Relaxed crystal structures

NiAu7In (P312), relaxed in r2SCAN:
{"group": "P312", "cell": {"a": 5.042, "c": 6.991}, "sites": [["Ni", "1a", 0, 0, 0], ["In", "1c", "1/3", "2/3", 0], ["Au", "1e", "2/3", "1/3", 0], ["Au", "6l", 0.3256, -0.0013, 0.3274]]}

NiAu7In (Cm), relaxed in r2SCAN:
{"group": "Cm", "cell": {"a": 5.001, "b": 8.778, "c": 7.025, "beta": 88.65}, "sites": [["Ni", "2a", 0.008, 0, 0.008], ["Au", "4b", 0.0034, 0.3344, 0.0058], ["In", "2a", 0.3303, 0, 0.3337], ["Au", "4b", 0.34, 0.3367, 0.3326], ["Au", "2a", 0.6773, 0, 0.6788], ["Au", "4b", 0.6687, 0.3374, 0.6806]]}

NiPdAu5CdIn (P1), relaxed in r2SCAN:
{"group": "P1", "cell": {"a": 5.024, "b": 5.005, "c": 7.009, "alpha": 89.13, "beta": 90.22, "gamma": 119.77}, "sites": [["Ni", "1a", 0, 0, 0], ["In", "1a", 0.3262, 0.6609, -0.0037], ["Pd", "1a", 0.6557, 0.3222, 0.0047], ["Cd", "1a", 0.3351, 0.0219, 0.3356], ["Au", "1a", 1.0047, 0.345, 0.3276], ["Au", "1a", 0.679, 0.6901, 0.3197], ["Au", "1a", 0.6723, 0.0089, 0.6758], ["Au", "1a", 0.9902, 0.6758, 0.6769], ["Au", "1a", 0.3262, 0.3321, 0.6766]]}

NiCuAu6In (P1), relaxed in r2SCAN:
{"group": "P1", "cell": {"a": 4.844, "b": 4.998, "c": 7.223, "alpha": 96.56, "beta": 75.61, "gamma": 118.88}, "sites": [["Ni", "1a", 0, 0, 0], ["In", "1a", 0.3264, 0.6747, 0.0033], ["Au", "1a", 0.6426, 0.3154, 0.0098], ["Cu", "1a", 0.2382, 0.01, 0.3377], ["Au", "1a", 0.9175, 0.3266, 0.3241], ["Au", "1a", 0.5991, 0.6875, 0.3232], ["Au", "1a", 0.7777, 0.003, 0.6679], ["Au", "1a", 0.1018, 0.6757, 0.6657], ["Au", "1a", 0.4299, 0.328, 0.666]]}

MgNi2Au13CdIn (P3), relaxed in r2SCAN:
{"group": "P3", "cell": {"a": 5.008, "c": 14.104}, "sites": [["In", "1a", 0, 0, 0.0022], ["Ni", "1b", "1/3", "2/3", 0.0012], ["Ni", "1c", "2/3", "1/3", 1.003], ["Au", "3d", 0.3479, 0.0005, 0.158], ["Au", "1a", 0, 0, 0.3258], ["Au", "1b", "1/3", "2/3", 0.3293], ["Mg", "1c", "2/3", "1/3", 0.3294], ["Au", "3d", 0.3343, 0.0031, 0.4974], ["Au", "1a", 0, 0, 0.6746], ["Cd", "1b", "1/3", "2/3", 0.6712], ["Au", "1c", "2/3", "1/3", 0.6708], ["Au", "3d", 0.3471, 0.0012, 0.8468]]}

Ni2Au3Zn2Ga (P4/mmm), relaxed in r2SCAN:
{"group": "P4/mmm", "cell": {"a": 2.943, "c": 13.071}, "sites": [["Ga", "1a", 0, 0, 0], ["Ni", "2h", 0.5, 0.5, 0.1026], ["Zn", "2g", 0, 0, 0.2113], ["Au", "2h", 0.5, 0.5, 0.3411], ["Au", "1b", 0, 0, 0.5]]}

Ni2AuHg2ZnGa (I4mm), relaxed in r2SCAN:
{"group": "I4mm", "cell": {"a": 2.976, "c": 24.687}, "sites": [["Ga", "2a", 0, 0, 0], ["Ni", "2a", 0, 0, 0.5535], ["Ni", "2a", 0, 0, 0.4478], ["Zn", "2a", 0, 0, 0.11], ["Au", "2a", 0, 0, 0.6774], ["Hg", "2a", 0, 0, 0.271], ["Hg", "2a", 0, 0, 0.874]]}

Ni2RhAu2Zn3Ga (I4mm), relaxed in r2SCAN:
{"group": "I4mm", "cell": {"a": 3.004, "c": 27.062}, "sites": [["Ga", "2a", 0, 0, 0], ["Rh", "2a", 0, 0, 0.5526], ["Zn", "2a", 0, 0, 0.1092], ["Ni", "2a", 0, 0, 0.6582], ["Zn", "2a", 0, 0, 0.2063], ["Au", "2a", 0, 0, 0.7655], ["Ni", "2a", 0, 0, 0.4503], ["Zn", "2a", 0, 0, 0.9007], ["Au", "2a", 0, 0, 0.3418]]}

Ni2RhAu2Zn3Al (I4mm), relaxed in r2SCAN:
{"group": "I4mm", "cell": {"a": 2.99, "c": 27.197}, "sites": [["Al", "2a", 0, 0, 0], ["Rh", "2a", 0, 0, 0.5519], ["Zn", "2a", 0, 0, 0.1082], ["Ni", "2a", 0, 0, 0.6572], ["Zn", "2a", 0, 0, 0.2052], ["Au", "2a", 0, 0, 0.7648], ["Ni", "2a", 0, 0, 0.4495], ["Zn", "2a", 0, 0, 0.9006], ["Au", "2a", 0, 0, 0.3411]]}

Ni2Au3Zn2Ga (P4/mmm), relaxed in r2SCAN:
{"group": "P4/mmm", "cell": {"a": 4.084, "c": 27.219}, "sites": [["Zn", "2f", 0, 0.5, 0], ["Ni", "2g", 0, 0, 0.0527], ["Ni", "2h", 0.5, 0.5, 0.0526], ["Ga", "4i", 0, 0.5, 0.1038], ["Ni", "2g", 0, 0, 0.1538], ["Ni", "2h", 0.5, 0.5, 0.1537], ["Zn", "4i", 0, 0.5, 0.2083], ["Au", "2g", 0, 0, 0.2728], ["Au", "2h", 0.5, 0.5, 0.2753], ["Au", "4i", 0, 0.5, 0.3538], ["Zn", "2g", 0, 0, 0.4246], ["Au", "2h", 0.5, 0.5, 0.4272], ["Au", "2e", 0, 0.5, 0.5]]}

Ni2Au3Zn2Ga (P4/nmm), relaxed in r2SCAN:
{"group": "P4/nmm", "origin": 2, "cell": {"a": 2.928, "c": 26.537}, "sites": [["Ni", "2c", 0.25, 0.25, 0.0265], ["Ga", "2c", 0.25, 0.25, 0.9253], ["Ni", "2c", 0.25, 0.25, 0.1271], ["Zn", "2c", 0.25, 0.25, 0.8194], ["Au", "2c", 0.25, 0.25, 0.2453], ["Au", "2c", 0.25, 0.25, 0.6733], ["Zn", "2c", 0.25, 0.25, 0.3929], ["Au", "2c", 0.25, 0.25, 0.5409]]}
